Relaxed structures from a DFT study of a vacancy of Ga in free-standing monolayer GaTe

They can include metastable forms and reference structures, such as a clean host or a free molecule. Learned potentials proposed many of the starting structures, and made any amorphous part.

A slab (Ga71Te72, charge -2, net moment 1 μB), relaxed in r2SCAN+rVV10:
143
Lattice="24.3866 0 0 -12.1933 21.1194 0 0 0 21" pbc="T T F"
Te 4.051 2.339 8.01
Te 8.12 2.341 8.043
Te 12.193 2.346 8.032
Te 16.267 2.341 8.043
Te 20.336 2.339 8.01
Te -2.028 5.871 8.005
Te 2.028 5.871 8.005
Te 6.088 5.861 8.043
Te 10.158 5.865 8.036
Te 14.229 5.865 8.036
Te 18.299 5.861 8.043
Te -4.065 9.386 8.035
Te 0 9.383 8.043
Te 4.066 9.386 8.035
Te 8.128 9.387 8.032
Te 12.193 9.39 8.035
Te 16.259 9.386 8.032
Te -6.097 12.905 8.034
Te -2.031 12.907 8.031
Te 2.031 12.907 8.031
Te 6.098 12.905 8.034
Te 10.161 12.916 8.042
Te 14.226 12.916 8.042
Te -8.122 16.427 8.003
Te -4.067 16.428 8.042
Te 0 16.425 8.03
Te 4.068 16.428 8.043
Te 8.123 16.427 8.003
Te 12.193 16.442 8.008
Te -6.095 19.94 8.003
Te -2.032 19.947 8.034
Te 2.032 19.947 8.034
Te 6.095 19.94 8.004
Te 0 2.204 8.277
Te -10.285 20.018 8.278
Te 10.285 20.018 8.279
Ga -2.01 3.516 9.29
Ga 2.01 3.516 9.29
Ga 6.053 3.495 9.287
Ga 10.153 3.511 9.288
Ga 14.234 3.511 9.288
Ga 18.334 3.494 9.287
Ga -4.035 7.028 9.286
Ga 0 7.013 9.285
Ga 4.035 7.028 9.286
Ga 8.117 7.037 9.288
Ga 12.193 7.04 9.287
Ga 16.27 7.037 9.288
Ga -6.093 10.561 9.288
Ga -2.032 10.558 9.288
Ga 2.033 10.558 9.288
Ga 6.094 10.561 9.288
Ga 10.158 10.571 9.287
Ga 14.229 10.571 9.287
Ga -8.125 14.111 9.285
Ga -4.066 14.08 9.287
Ga 0 14.08 9.287
Ga 4.066 14.08 9.287
Ga 8.125 14.111 9.285
Ga 12.193 14.13 9.285
Ga -10.153 17.62 9.287
Ga -6.12 17.613 9.283
Ga -2.033 17.601 9.287
Ga 2.033 17.601 9.287
Ga 6.12 17.613 9.284
Ga 10.153 17.62 9.288
Ga -8.142 21.102 9.289
Ga -4.09 21.1 9.286
Ga 0 21.116 9.288
Ga 4.09 21.1 9.286
Ga 8.142 21.102 9.289
Ga 0 0 10.503
Ga -2.011 3.517 11.713
Ga 2.011 3.516 11.713
Ga 6.053 3.494 11.715
Ga 10.152 3.511 11.713
Ga 14.234 3.511 11.713
Ga 18.334 3.494 11.715
Ga -4.035 7.027 11.716
Ga 0 7.013 11.718
Ga 4.036 7.027 11.715
Ga 8.117 7.037 11.713
Ga 12.193 7.04 11.713
Ga 16.27 7.037 11.713
Ga -6.093 10.561 11.713
Ga -2.032 10.558 11.713
Ga 2.032 10.558 11.713
Ga 6.093 10.561 11.713
Ga 10.158 10.572 11.713
Ga 14.229 10.572 11.713
Ga -8.125 14.111 11.714
Ga -4.066 14.08 11.713
Ga 0 14.08 11.714
Ga 4.066 14.08 11.713
Ga 8.125 14.111 11.715
Ga 12.193 14.131 11.714
Ga -10.153 17.62 11.71
Ga -6.12 17.613 11.716
Ga -2.033 17.6 11.713
Ga 2.033 17.6 11.713
Ga 6.12 17.613 11.717
Ga 10.153 17.62 11.711
Ga -8.142 21.102 11.712
Ga -4.09 21.1 11.715
Ga 0 21.116 11.713
Ga 4.09 21.1 11.715
Ga 8.143 21.102 11.713
Te 0 2.202 12.722
Te -10.285 20.017 12.722
Te 10.285 20.017 12.723
Te 4.051 2.338 12.992
Te 8.12 2.341 12.958
Te 12.193 2.346 12.968
Te 16.267 2.341 12.958
Te 20.336 2.338 12.992
Te -2.028 5.871 12.997
Te 2.028 5.871 12.997
Te 6.088 5.861 12.958
Te 10.158 5.864 12.965
Te 14.229 5.865 12.965
Te 18.299 5.861 12.958
Te -4.065 9.386 12.966
Te 0 9.383 12.958
Te 4.066 9.386 12.966
Te 8.128 9.387 12.968
Te 12.193 9.39 12.965
Te 16.258 9.387 12.968
Te -6.098 12.905 12.966
Te -2.031 12.907 12.969
Te 2.031 12.907 12.97
Te 6.098 12.905 12.966
Te 10.161 12.916 12.957
Te 14.226 12.916 12.957
Te -8.123 16.428 12.996
Te -4.067 16.428 12.957
Te 0 16.425 12.969
Te 4.068 16.428 12.957
Te 8.123 16.428 12.996
Te 12.193 16.442 12.99
Te -6.095 19.939 12.997
Te -2.032 19.947 12.966
Te 2.032 19.947 12.966
Te 6.095 19.94 12.997

A slab (Ga71Te72, charge +2, net moment 1 μB), relaxed in HSE06:
143
Lattice="24.5458 0 0 -12.2729 21.2573 0 0 0 21" pbc="T T F"
Te -0.006 2.398 7.923
Te 4.165 2.351 7.923
Te 20.413 2.334 8.026
Te 8.222 2.363 8.018
Te 12.294 2.363 8.044
Te -2.069 5.942 7.994
Te 6.16 5.92 8.02
Te 10.243 5.913 8.039
Te 2.062 5.955 7.957
Te -4.102 9.462 8.046
Te -0.001 9.465 8.02
Te 4.1 9.456 8.038
Te 8.19 9.456 8.045
Te -2.042 12.989 8.044
Te 2.051 12.992 8.047
Te -8.166 16.524 8.011
Te -4.073 16.523 8.032
Te 0.013 16.528 8.049
Te 12.242 16.517 8.015
Te -10.149 20.054 7.99
Te -6.076 20.062 7.986
Te -2.011 20.071 8.033
Te 16.365 2.36 8.059
Te 14.32 5.909 8.052
Te 18.395 5.909 8.054
Te 12.276 9.454 8.053
Te 16.36 9.454 8.054
Te -6.139 12.994 8.054
Te 6.139 12.991 8.059
Te 10.224 12.99 8.056
Te 14.317 12.992 8.053
Te 4.099 16.531 8.064
Te 8.18 16.538 8.07
Te 2.065 20.071 8.053
Te 6.15 20.067 8.071
Te 10.238 20.071 8.135
Ga 0.094 0.013 9.086
Ga 2.097 3.555 9.056
Ga 22.477 3.557 9.133
Ga 4.18 0.011 9.21
Ga 6.183 3.556 9.243
Ga 0.002 7.103 9.234
Ga 14.311 17.66 9.219
Ga 8.225 0.001 9.272
Ga 12.295 0.002 9.302
Ga 16.365 -0.001 9.318
Ga 20.427 0.004 9.344
Ga 10.257 3.555 9.293
Ga 14.319 3.554 9.312
Ga 18.386 3.556 9.305
Ga 4.114 7.096 9.268
Ga 8.207 7.099 9.294
Ga 12.278 7.096 9.309
Ga 16.346 7.1 9.313
Ga 20.427 7.11 9.289
Ga -2.048 10.635 9.297
Ga 2.051 10.633 9.293
Ga 6.148 10.629 9.308
Ga 10.232 10.628 9.313
Ga 14.315 10.63 9.314
Ga 18.396 10.638 9.313
Ga -8.184 14.172 9.301
Ga -4.085 14.167 9.302
Ga 0.005 14.168 9.305
Ga 4.092 14.167 9.316
Ga 8.181 14.162 9.319
Ga 12.27 14.158 9.306
Ga -6.115 17.708 9.267
Ga -2.031 17.71 9.296
Ga 2.05 17.71 9.315
Ga 6.131 17.703 9.334
Ga 10.23 17.659 9.344
Ga 2.382 3.617 11.492
Ga 22.105 3.751 11.561
Ga 4.225 0.021 11.659
Ga 8.225 0.005 11.727
Te 0.299 0.65 11.658
Ga 6.212 3.568 11.703
Ga 10.256 3.558 11.746
Ga 0.003 7.079 11.683
Ga 4.111 7.069 11.726
Ga 8.206 7.098 11.748
Ga 20.396 7.126 11.747
Ga 2.045 10.618 11.746
Ga -6.121 17.712 11.719
Ga -2.04 17.71 11.75
Ga 14.262 17.652 11.661
Ga 12.285 0.002 11.755
Ga 14.315 3.557 11.766
Ga 18.358 3.569 11.765
Ga 12.275 7.097 11.764
Ga 16.339 7.106 11.768
Ga -2.045 10.625 11.75
Ga 6.137 10.609 11.762
Ga 10.23 10.628 11.766
Ga 14.313 10.635 11.768
Ga 18.388 10.647 11.767
Ga 8.172 14.15 11.774
Ga -4.088 14.167 11.754
Ga 0 14.163 11.759
Ga 4.085 14.157 11.769
Ga 12.265 14.163 11.763
Ga 16.344 14.189 11.758
Ga 2.042 17.707 11.768
Ga 6.124 17.7 11.787
Ga 10.203 17.688 11.793
Ga 8.153 21.225 11.792
Ga 4.077 21.253 11.771
Te -10.204 20.152 12.848
Te 2.005 5.793 12.936
Te 4.121 2.349 12.966
Te 8.199 2.361 12.991
Te 12.279 2.361 13.018
Te 16.361 2.36 13.033
Te 20.471 2.363 13.033
Te -2.036 5.895 12.984
Te 6.143 5.895 12.989
Te 10.231 5.906 13.016
Te 14.314 5.911 13.029
Te 18.398 5.916 13.027
Te 0.002 9.402 12.989
Te 4.074 9.407 13.005
Te 8.183 9.442 13.022
Te -4.095 9.46 13.021
Te 12.273 9.454 13.027
Te 16.359 9.459 13.031
Te -6.149 13.02 13.017
Te -2.046 12.978 13.014
Te 2.038 12.968 13.018
Te 6.125 12.967 13.027
Te 10.227 12.991 13.027
Te 14.315 13.005 13.022
Te -4.099 16.536 13.001
Te -0.007 16.525 13.017
Te 4.08 16.52 13.033
Te 8.164 16.514 13.048
Te 12.277 16.542 13.026
Te -8.212 16.612 12.984
Te -6.106 20.075 12.987
Te -2.037 20.075 13.006
Te 2.042 20.072 13.026
Te 6.115 20.071 13.049
Te 10.138 20.025 13.077

A slab (Ga71Te72, charge +1, net moment 2 μB), relaxed in HSE06:
143
Lattice="24.5458 0 0 -12.2729 21.2573 0 0 0 21" pbc="T T F"
Te 0 2.46 7.783
Te 4.171 2.326 8.03
Te 20.374 2.326 8.03
Te -2.081 5.994 7.964
Te 2.081 5.994 7.965
Te 8.208 2.36 8.121
Te 12.273 2.367 8.138
Te 16.338 2.36 8.121
Te 6.167 5.926 8.088
Te 10.238 5.92 8.136
Te 14.307 5.92 8.136
Te 18.378 5.926 8.089
Te -4.115 9.487 8.111
Te 0 9.501 8.056
Te 4.115 9.487 8.111
Te 8.197 9.478 8.146
Te 16.349 9.478 8.146
Te -2.054 13.015 8.135
Te 2.054 13.015 8.135
Te -6.132 20.067 8.142
Te -2.044 20.076 8.149
Te 2.043 20.076 8.15
Te 6.132 20.067 8.143
Te 12.273 9.475 8.162
Te -6.16 13.029 8.172
Te 6.159 13.029 8.172
Te 10.237 13.028 8.193
Te 14.308 13.027 8.193
Te -4.104 16.545 8.168
Te 0 16.542 8.153
Te 4.103 16.545 8.168
Te -8.218 16.594 8.206
Te 8.218 16.594 8.206
Te 12.273 16.574 8.212
Te -10.297 20.173 8.367
Te 10.296 20.173 8.366
Ga -2.064 3.587 9.054
Ga 2.064 3.587 9.054
Ga 0 7.116 9.237
Ga 6.161 3.565 9.332
Ga 18.384 3.565 9.332
Ga 4.112 7.108 9.317
Ga 20.434 7.107 9.317
Ga 4.156 0.033 9.42
Ga 8.187 0.006 9.392
Ga 12.273 0.009 9.398
Ga 16.359 0.006 9.392
Ga 20.39 0.033 9.42
Ga 0 0.362 9.391
Ga 10.236 3.557 9.389
Ga 14.309 3.557 9.389
Ga 8.196 7.107 9.38
Ga 12.273 7.105 9.401
Ga 16.349 7.107 9.38
Ga -2.047 10.642 9.357
Ga 2.047 10.642 9.357
Ga -6.151 10.652 9.4
Ga 6.151 10.652 9.4
Ga 10.232 10.65 9.423
Ga 14.314 10.65 9.423
Ga -8.196 14.21 9.442
Ga -4.092 14.181 9.414
Ga 0 14.177 9.397
Ga 4.092 14.181 9.414
Ga 8.196 14.21 9.442
Ga -6.134 17.727 9.437
Ga -2.045 17.718 9.41
Ga 2.045 17.718 9.41
Ga 6.134 17.727 9.437
Ga 12.273 14.2 9.462
Ga 10.256 17.727 9.513
Ga 14.289 17.727 9.513
Ga 2.086 3.413 11.511
Ga 22.459 3.414 11.511
Ga 0 7.042 11.686
Ga 8.188 0.004 11.847
Ga 16.357 0.004 11.847
Ga 6.144 3.553 11.786
Ga 10.228 3.555 11.842
Ga 14.317 3.555 11.842
Ga 18.401 3.553 11.787
Ga 4.07 7.022 11.771
Ga 20.476 7.022 11.771
Ga 8.183 7.093 11.833
Ga 16.363 7.093 11.833
Ga -2.035 10.6 11.809
Ga 2.035 10.6 11.809
Ga 12.273 0.008 11.851
Te -0.001 1.467 11.869
Ga 12.273 7.096 11.855
Ga -6.125 10.606 11.854
Ga 6.125 10.606 11.853
Ga 10.225 10.635 11.876
Ga 14.321 10.635 11.876
Ga -8.181 14.18 11.897
Ga -4.082 14.159 11.865
Ga 0 14.157 11.85
Ga 4.082 14.159 11.865
Ga 8.181 14.18 11.898
Ga 12.273 14.188 11.918
Ga -6.128 17.717 11.89
Ga -2.042 17.711 11.863
Ga 2.042 17.712 11.863
Ga 6.128 17.717 11.891
Ga -8.141 21.244 11.867
Ga 8.141 21.244 11.867
Ga 10.242 17.729 11.957
Ga 14.303 17.729 11.957
Te -1.969 5.718 12.899
Te 1.969 5.718 12.898
Te 4.031 2.392 12.999
Te 20.515 2.392 12.999
Te 0 9.357 13.026
Te 8.161 2.373 13.081
Te 12.273 2.371 13.101
Te 16.384 2.373 13.081
Te 6.116 5.895 13.054
Te 10.219 5.91 13.099
Te 14.326 5.911 13.099
Te 18.43 5.895 13.055
Te -4.055 9.376 13.058
Te 4.055 9.376 13.058
Te 8.171 9.439 13.111
Te 12.273 9.45 13.124
Te 16.374 9.439 13.111
Te -2.036 12.949 13.096
Te 2.036 12.949 13.096
Te -6.122 12.972 13.12
Te 6.121 12.972 13.12
Te 10.221 12.992 13.148
Te 14.324 12.992 13.148
Te -4.08 16.524 13.126
Te 0 16.52 13.113
Te 4.08 16.524 13.126
Te -10.201 20.125 13.124
Te -6.113 20.082 13.147
Te -2.045 20.082 13.108
Te 2.044 20.082 13.109
Te 6.113 20.082 13.148
Te 10.2 20.125 13.125
Te 12.273 16.539 13.217
Te -8.165 16.55 13.173
Te 8.165 16.55 13.173

A slab (Ga71Te72, charge +1), relaxed in HSE06:
143
Lattice="24.5458 0 0 -12.2729 21.2573 0 0 0 21" pbc="T T F"
Te 4.222 2.337 7.804
Te 0.021 2.448 7.794
Te 2.07 5.984 7.837
Te 8.264 2.357 7.948
Te 6.176 5.934 7.94
Te -6.066 20.058 7.944
Te 16.39 2.349 8.046
Te 12.325 2.358 8.004
Te -2.085 5.939 7.965
Te 10.26 5.92 7.991
Te 14.331 5.91 8.026
Te 18.394 5.901 8.034
Te -4.114 9.469 8.02
Te -0.008 9.466 7.97
Te 4.106 9.461 7.992
Te 8.2 9.474 8.006
Te 12.281 9.47 8.03
Te 16.357 9.464 8.038
Te -6.158 13.015 8.045
Te -2.049 12.988 8.019
Te 2.052 12.993 8.018
Te 6.143 13.001 8.039
Te -4.08 16.522 8.008
Te 0.017 16.523 8.026
Te -8.197 16.56 8.022
Te -10.166 20.109 8.008
Te -1.995 20.062 7.996
Te 2.086 20.063 8.033
Te 20.43 2.302 8.06
Te 10.228 13.016 8.055
Te 14.307 13.017 8.054
Te 4.114 16.534 8.066
Te 8.201 16.569 8.112
Te 12.216 16.558 8.062
Te 6.186 20.065 8.106
Te 10.291 20.115 8.264
Ga 2.168 3.591 8.937
Ga 0.13 0.164 9.118
Ga -2.02 3.543 9.09
Ga 6.21 3.558 9.146
Ga 4.205 0.038 9.173
Ga 8.236 0.002 9.218
Ga 10.282 3.555 9.236
Ga 0.014 7.091 9.168
Ga 4.109 7.082 9.193
Ga 8.213 7.105 9.233
Ga 2.049 10.625 9.246
Ga -6.115 17.72 9.246
Ga 14.286 17.722 9.237
Ga 14.344 3.549 9.283
Ga 18.406 3.55 9.302
Ga 12.286 7.102 9.272
Ga 16.353 7.102 9.289
Ga 20.421 7.113 9.262
Ga -2.047 10.627 9.262
Ga 6.146 10.63 9.27
Ga 10.234 10.645 9.288
Ga 14.314 10.647 9.297
Ga 18.391 10.651 9.293
Ga -8.2 14.203 9.298
Ga -4.087 14.17 9.28
Ga 0.004 14.162 9.276
Ga 4.092 14.163 9.299
Ga 8.177 14.175 9.323
Ga 12.265 14.19 9.319
Ga -2.03 17.707 9.264
Ga 2.056 17.705 9.298
Ga 4.11 21.247 9.317
Ga 0.038 21.255 9.265
Ga 6.137 17.705 9.371
Ga 10.227 17.683 9.473
Ga 8.164 21.255 9.458
Ga 2.263 3.327 11.359
Ga 22.151 3.682 11.529
Ga 4.243 0.035 11.625
Te 0.464 1.062 11.632
Ga 6.235 3.566 11.601
Ga 0.015 7.024 11.616
Ga 4.047 6.971 11.649
Ga 8.228 0.007 11.673
Ga 14.337 3.549 11.736
Ga 10.277 3.555 11.688
Ga 8.199 7.099 11.685
Ga 12.277 7.1 11.726
Ga 16.345 7.103 11.743
Ga 20.393 7.115 11.717
Ga -2.04 10.599 11.715
Ga 2.036 10.585 11.699
Ga 6.109 10.569 11.722
Ga 10.226 10.639 11.741
Ga 18.384 10.657 11.747
Ga -0.005 14.146 11.729
Ga -4.09 14.163 11.732
Ga -6.126 17.721 11.697
Ga -2.046 17.704 11.718
Ga 14.206 17.743 11.677
Ga 0.016 21.253 11.717
Ga 18.385 3.547 11.76
Ga 14.312 10.648 11.75
Ga 4.073 14.137 11.752
Ga 8.137 14.14 11.775
Ga 12.257 14.201 11.775
Ga 16.323 14.229 11.755
Ga 2.035 17.695 11.751
Ga 6.119 17.69 11.826
Ga 4.087 21.226 11.768
Ga 10.149 17.764 11.926
Ga 8.237 21.133 11.906
Te 1.966 5.626 12.794
Te -10.254 20.332 12.814
Te 4.193 2.378 12.867
Te 8.217 2.37 12.915
Te -2.038 5.875 12.913
Te 6.14 5.883 12.899
Te 4.045 9.327 12.931
Te 0.004 9.353 12.931
Te -6.091 20.082 12.95
Te 12.289 2.36 12.972
Te 16.366 2.352 13.012
Te 20.489 2.357 13.021
Te 10.226 5.904 12.956
Te 14.312 5.91 12.992
Te 18.398 5.912 13.002
Te 8.178 9.431 12.975
Te -4.098 9.456 12.987
Te 12.27 9.453 12.994
Te 16.357 9.461 13.004
Te 2.023 12.932 12.981
Te 6.094 12.912 13.001
Te -6.161 13.036 12.993
Te -2.049 12.957 12.979
Te 10.217 12.991 13.012
Te 14.31 13.013 13.012
Te -4.103 16.534 12.972
Te -0.021 16.509 12.986
Te 4.05 16.491 13.025
Te -8.236 16.669 12.964
Te -2.041 20.076 12.959
Te 2.022 20.063 13.002
Te 8.122 16.451 13.079
Te 12.276 16.564 13.055
Te 6.081 20.061 13.073
Te 10.165 20.006 13.206

A slab (Ga71Te72, net moment 1 μB), relaxed in HSE06:
143
Lattice="24.5458 0 0 -12.2729 21.2573 0 0 0 21" pbc="T T F"
Te 0.027 2.452 7.793
Te 2.092 6.006 7.837
Te 4.198 2.315 7.918
Te -2.076 5.966 7.921
Te 8.234 2.349 8.046
Te 20.402 2.285 8.034
Te 6.182 5.921 8.002
Te -0.002 9.491 7.991
Te 4.124 9.488 8.029
Te 16.367 2.339 8.093
Te 12.3 2.353 8.08
Te 10.259 5.909 8.065
Te 14.327 5.902 8.087
Te 18.395 5.897 8.056
Te -4.115 9.472 8.059
Te 8.211 9.476 8.072
Te 12.286 9.467 8.107
Te 16.357 9.463 8.1
Te -6.167 13.024 8.127
Te -2.058 13.008 8.076
Te 2.056 13.012 8.07
Te 6.165 13.028 8.109
Te -4.11 16.538 8.116
Te 0.003 16.533 8.099
Te 4.117 16.542 8.136
Te -6.132 20.058 8.084
Te -2.034 20.064 8.088
Te 2.06 20.063 8.103
Te 6.165 20.055 8.147
Te 10.245 13.03 8.15
Te 14.306 13.026 8.156
Te -8.236 16.599 8.176
Te 8.231 16.6 8.2
Te 12.253 16.587 8.213
Te -10.313 20.191 8.376
Te 10.331 20.181 8.445
Ga 2.133 3.622 8.994
Ga -2.046 3.569 9.055
Ga 6.171 3.551 9.238
Ga 0.021 7.093 9.16
Ga 4.109 7.097 9.217
Ga 10.257 3.544 9.317
Ga 14.335 3.536 9.342
Ga 18.419 3.535 9.313
Ga -4.095 7.09 9.271
Ga 8.207 7.1 9.296
Ga 12.289 7.093 9.339
Ga 16.368 7.088 9.333
Ga -6.146 10.643 9.349
Ga -2.045 10.631 9.293
Ga 2.052 10.632 9.278
Ga 6.158 10.647 9.322
Ga 0 14.166 9.334
Ga -4.082 21.254 9.321
Ga 0.012 21.25 9.34
Ga 4.164 0.052 9.362
Ga 10.24 10.648 9.362
Ga 14.322 10.644 9.373
Ga -8.201 14.212 9.403
Ga -4.094 14.174 9.359
Ga 4.097 14.171 9.359
Ga 8.195 14.204 9.404
Ga 12.273 14.207 9.434
Ga -6.141 17.726 9.388
Ga -2.045 17.708 9.351
Ga 2.05 17.706 9.364
Ga 6.145 17.715 9.438
Ga 4.103 21.24 9.369
Ga 20.402 0.015 9.498
Ga 0.018 0.402 9.474
Ga 14.277 17.739 9.502
Ga 10.249 17.719 9.589
Ga 2.082 3.426 11.427
Ga 22.505 3.392 11.511
Ga 0.015 7.025 11.611
Ga 6.152 3.541 11.693
Ga 4.06 7.002 11.672
Ga 20.491 7.006 11.725
Ga 8.191 7.084 11.747
Ga -2.034 10.59 11.745
Ga 2.038 10.586 11.73
Ga 4.133 0.007 11.81
Ga 10.247 3.541 11.769
Ga 14.344 3.532 11.794
Ga 18.45 3.509 11.768
Ga 12.286 7.082 11.792
Ga 16.382 7.072 11.786
Ga -6.12 10.598 11.802
Ga 6.121 10.585 11.773
Ga 10.231 10.628 11.814
Ga 14.329 10.625 11.825
Ga -0.004 14.143 11.787
Ga 4.078 14.139 11.811
Ga -4.086 14.152 11.81
Ga -6.139 17.717 11.841
Ga -2.048 17.701 11.803
Ga 2.037 17.694 11.817
Ga 0.002 21.248 11.792
Ga 4.094 21.222 11.823
Ga -4.084 21.254 11.776
Te 0.117 1.606 11.921
Ga -8.187 14.181 11.858
Ga 8.154 14.155 11.857
Ga 12.269 14.194 11.889
Ga 6.13 17.696 11.894
Ga 14.276 17.739 11.944
Ga 8.22 21.15 11.945
Ga 10.184 17.753 12.036
Te 1.988 5.725 12.832
Te 4.061 2.42 12.922
Te -1.951 5.73 12.854
Te 0.006 9.347 12.945
Te 8.174 2.372 12.995
Te 12.282 2.358 13.037
Te 16.398 2.351 13.039
Te 20.551 2.366 12.991
Te 6.124 5.889 12.951
Te 10.225 5.9 13.021
Te 14.335 5.895 13.041
Te 18.446 5.877 13.009
Te 4.056 9.35 12.965
Te -4.05 9.37 13
Te 8.174 9.423 13.031
Te -2.039 12.938 13.033
Te 2.027 12.926 13.027
Te -2.051 20.073 13.042
Te 12.278 9.434 13.061
Te 16.382 9.424 13.057
Te 6.101 12.922 13.061
Te -6.122 12.965 13.066
Te 10.215 12.97 13.094
Te 14.326 12.975 13.102
Te -8.167 16.55 13.131
Te -4.085 16.517 13.067
Te -0.014 16.502 13.053
Te 4.054 16.491 13.083
Te -10.182 20.147 13.09
Te -6.109 20.087 13.084
Te 2.023 20.064 13.062
Te 6.082 20.059 13.141
Te 8.124 16.462 13.168
Te 12.27 16.518 13.207
Te 10.211 20.054 13.201

A slab (Ga71Te72, charge -1), relaxed in HSE06:
143
Lattice="24.5458 0 0 -12.2729 21.2573 0 0 0 21" pbc="T T F"
Te 4.088 2.362 7.981
Te 8.175 2.359 8.037
Te 12.273 2.362 8.027
Te 16.372 2.359 8.038
Te 20.459 2.36 7.983
Te -2.031 5.894 8
Te 2.032 5.894 7.999
Te 6.129 5.9 8.039
Te 10.225 5.903 8.031
Te 14.322 5.903 8.031
Te 18.417 5.9 8.039
Te -4.088 9.441 8.036
Te 0 9.439 8.037
Te 4.089 9.441 8.035
Te 8.182 9.448 8.027
Te 16.365 9.447 8.027
Te 12.273 9.451 8.03
Te -6.14 12.994 8.034
Te -2.045 12.99 8.028
Te 2.046 12.99 8.028
Te 6.141 12.995 8.034
Te 10.228 12.998 8.036
Te 14.318 12.998 8.036
Te -8.182 16.548 7.992
Te -4.096 16.536 8.034
Te 0.001 16.533 8.027
Te 4.098 16.537 8.034
Te 12.272 16.537 7.977
Te 8.185 16.551 7.995
Te -6.149 20.07 7.993
Te -2.05 20.078 8.034
Te 2.053 20.078 8.034
Te 6.154 20.07 7.996
Te 0.001 2.138 8.414
Te -10.416 20.186 8.396
Te 10.424 20.189 8.415
Ga 4.097 0.011 9.272
Ga 12.274 -0.001 9.278
Ga 20.45 0.013 9.282
Ga 2.06 3.541 9.282
Ga 6.101 3.522 9.274
Ga 10.223 3.537 9.278
Ga 14.323 3.537 9.279
Ga 18.446 3.522 9.274
Ga 22.488 3.541 9.283
Ga -4.063 7.065 9.277
Ga 0 7.062 9.277
Ga 4.063 7.065 9.276
Ga 8.174 7.085 9.279
Ga 12.273 7.086 9.278
Ga 16.372 7.085 9.279
Ga -6.135 10.628 9.279
Ga -2.044 10.626 9.28
Ga 2.045 10.627 9.28
Ga 6.136 10.629 9.278
Ga 10.225 10.636 9.278
Ga 14.322 10.636 9.278
Ga -8.185 14.205 9.272
Ga -4.091 14.173 9.278
Ga 0 14.171 9.278
Ga 4.092 14.173 9.278
Ga 8.186 14.206 9.272
Ga 12.273 14.213 9.27
Ga -6.156 17.726 9.269
Ga -2.047 17.714 9.277
Ga 2.048 17.714 9.278
Ga 6.158 17.727 9.271
Ga 10.237 17.702 9.28
Ga 14.312 17.705 9.269
Ga -4.122 21.243 9.272
Ga 4.124 21.243 9.273
Ga 0.001 0 10.501
Ga 4.096 0.013 11.716
Ga 12.272 -0.001 11.73
Ga 20.449 0.011 11.726
Ga 2.058 3.541 11.726
Ga 6.1 3.522 11.731
Ga 10.223 3.536 11.729
Ga 14.323 3.536 11.73
Ga 18.445 3.522 11.731
Ga 22.487 3.542 11.727
Ga -4.063 7.065 11.733
Ga 0 7.062 11.734
Ga 4.063 7.065 11.733
Ga 8.174 7.085 11.73
Ga 12.273 7.086 11.731
Ga 16.372 7.085 11.73
Ga -6.136 10.63 11.731
Ga -2.044 10.627 11.732
Ga 2.045 10.627 11.731
Ga 6.136 10.629 11.73
Ga 10.224 10.636 11.729
Ga 14.322 10.636 11.729
Ga -8.187 14.207 11.729
Ga -4.092 14.174 11.73
Ga 0 14.172 11.732
Ga 4.092 14.174 11.73
Ga 8.186 14.206 11.729
Ga 12.273 14.213 11.726
Ga -6.158 17.726 11.727
Ga -2.048 17.715 11.729
Ga 2.048 17.715 11.729
Ga 6.157 17.726 11.729
Ga 10.235 17.705 11.724
Ga 14.309 17.703 11.713
Ga -4.123 21.244 11.729
Ga 4.123 21.244 11.73
Te -0.001 2.14 12.597
Te -10.424 20.189 12.58
Te 10.419 20.187 12.596
Te 4.087 2.357 13.02
Te 8.173 2.357 12.968
Te 12.273 2.361 12.981
Te 16.372 2.358 12.968
Te 20.458 2.36 13.023
Te -2.032 5.894 13.01
Te 2.032 5.894 13.01
Te 6.129 5.899 12.969
Te 10.225 5.903 12.978
Te 14.321 5.903 12.978
Te 18.417 5.899 12.969
Te -4.09 9.441 12.974
Te 0 9.439 12.974
Te 4.09 9.441 12.974
Te 8.182 9.448 12.981
Te 16.364 9.448 12.981
Te 12.273 9.452 12.977
Te -6.143 12.997 12.972
Te -2.046 12.991 12.982
Te 2.046 12.991 12.982
Te 6.143 12.996 12.972
Te 10.229 13.001 12.966
Te 14.317 13.001 12.966
Te -4.1 16.539 12.97
Te 0 16.534 12.981
Te 4.099 16.538 12.971
Te 12.275 16.539 13.016
Te -8.187 16.553 13.003
Te 8.184 16.55 13.006
Te -6.155 20.07 13.003
Te -2.053 20.079 12.972
Te 2.052 20.079 12.972
Te 6.151 20.069 13.007
